Relaxed crystal structures

MnPd8Cu2 (C2/m), relaxed in r2SCAN:
{"group": "C2/m", "cell": {"a": 13.797, "b": 3.874, "c": 6.161, "beta": 106.72}, "sites": [["Mn", "2a", 0, 0, 0], ["Pd", "4i", 0.096, 0, 0.4573], ["Pd", "4i", 0.1821, 0, 0.9153], ["Pd", "4i", 0.3595, 0, 0.806], ["Pd", "4i", 0.4529, 0, 0.2698], ["Cu", "4i", 0.2729, 0, 0.3639]]}

MnPd2Zn (I4/mmm), relaxed in r2SCAN:
{"group": "I4/mmm", "cell": {"a": 4.063, "c": 6.955}, "sites": [["Mn", "2a", 0, 0, 0], ["Zn", "2b", 0, 0, 0.5], ["Pd", "4d", 0, 0.5, 0.25]]}

MnPd3Zn2 (P2/m), relaxed in r2SCAN:
{"group": "P2/m", "cell": {"a": 4.482, "b": 2.88, "c": 6.714, "beta": 99.93}, "sites": [["Mn", "1a", 0, 0, 0], ["Pd", "1e", 0.5, 0.5, 0], ["Zn", "2m", 0.6699, 0, 0.3284], ["Pd", "2n", 0.1753, 0.5, 0.3398]]}

MnPd3Cd2 (P2/m), relaxed in r2SCAN:
{"group": "P2/m", "cell": {"a": 4.707, "b": 2.99, "c": 7.022, "beta": 98.97}, "sites": [["Mn", "1a", 0, 0, 0], ["Pd", "1e", 0.5, 0.5, 0], ["Cd", "2m", 0.6692, 0, 0.3355], ["Pd", "2n", 0.1614, 0.5, 0.3184]]}

MnPd6Pb (R-3m), relaxed in r2SCAN:
{"group": "R-3m", "cell": {"a": 5.645, "c": 27.649}, "sites": [["Mn", "6c", 0, 0, 0.3739], ["Pb", "6c", 0, 0, 0.1237], ["Pd", "18h", 0.4976, 0.5024, 0.3731], ["Pd", "18h", 0.498, 0.502, 0.123]]}

MnPd6Bi (R-3m), relaxed in r2SCAN:
{"group": "R-3m", "cell": {"a": 5.655, "c": 27.818}, "sites": [["Mn", "6c", 0, 0, 0.3735], ["Bi", "6c", 0, 0, 0.1227], ["Pd", "18h", 0.4972, 0.5028, 0.373], ["Pd", "18h", 0.4976, 0.5024, 0.1227]]}

MnPd5Cd2 (C2/m), relaxed in r2SCAN:
{"group": "C2/m", "cell": {"a": 9.438, "b": 5.877, "c": 9.405, "beta": 102.41}, "sites": [["Mn", "4i", 0.8585, 0, 0.1141], ["Pd", "4i", 0.3645, 0, 0.1202], ["Pd", "8j", 0.1144, 0.2467, 0.1222], ["Cd", "4i", 0.1134, 0, 0.3732], ["Cd", "4i", 0.6077, 0, 0.3701], ["Pd", "8j", 0.361, 0.254, 0.3685]]}

MnPd5Hg2 (C2/m), relaxed in r2SCAN:
{"group": "C2/m", "cell": {"a": 9.504, "b": 5.916, "c": 9.478, "beta": 102.87}, "sites": [["Mn", "4i", 0.8593, 0, 0.1132], ["Pd", "4i", 0.3656, 0, 0.1191], ["Pd", "8j", 0.1161, 0.2465, 0.1193], ["Hg", "4i", 0.1138, 0, 0.3702], ["Hg", "4i", 0.6083, 0, 0.3678], ["Pd", "8j", 0.362, 0.2547, 0.3669]]}

MnPd5Cd4 (P2/m), relaxed in r2SCAN:
{"group": "P2/m", "cell": {"a": 4.731, "b": 3.012, "c": 11.61, "beta": 91.03}, "sites": [["Mn", "1a", 0, 0, 0], ["Pd", "1e", 0.5, 0.5, 0], ["Cd", "2m", 0.5994, 0, 0.1985], ["Cd", "2m", 0.1975, 0, 0.3967], ["Pd", "2n", 0.0953, 0.5, 0.1905], ["Pd", "2n", 0.6995, 0.5, 0.4007]]}

MnPd4Cd3 (P21/m), relaxed in r2SCAN:
{"group": "P2_1/m", "cell": {"a": 4.717, "b": 6.012, "c": 9.443, "beta": 100.96}, "sites": [["Mn", "2e", 0.7485, 0.25, 0.1232], ["Cd", "2e", 0.7465, 0.75, 0.1245], ["Pd", "4f", 0.2481, 0.0043, 0.1209], ["Cd", "2e", 0.2465, 0.25, 0.3746], ["Cd", "2e", 0.2489, 0.75, 0.3741], ["Pd", "4f", 0.7473, 0.0046, 0.3699]]}

MnPd5Cd4 (P4/mmm), relaxed in r2SCAN:
{"group": "P4/mmm", "cell": {"a": 3, "c": 18.335}, "sites": [["Mn", "1a", 0, 0, 0], ["Pd", "2h", 0.5, 0.5, 0.0905], ["Cd", "2g", 0, 0, 0.1943], ["Pd", "2h", 0.5, 0.5, 0.2963], ["Cd", "2g", 0, 0, 0.3982], ["Pd", "1d", 0.5, 0.5, 0.5]]}
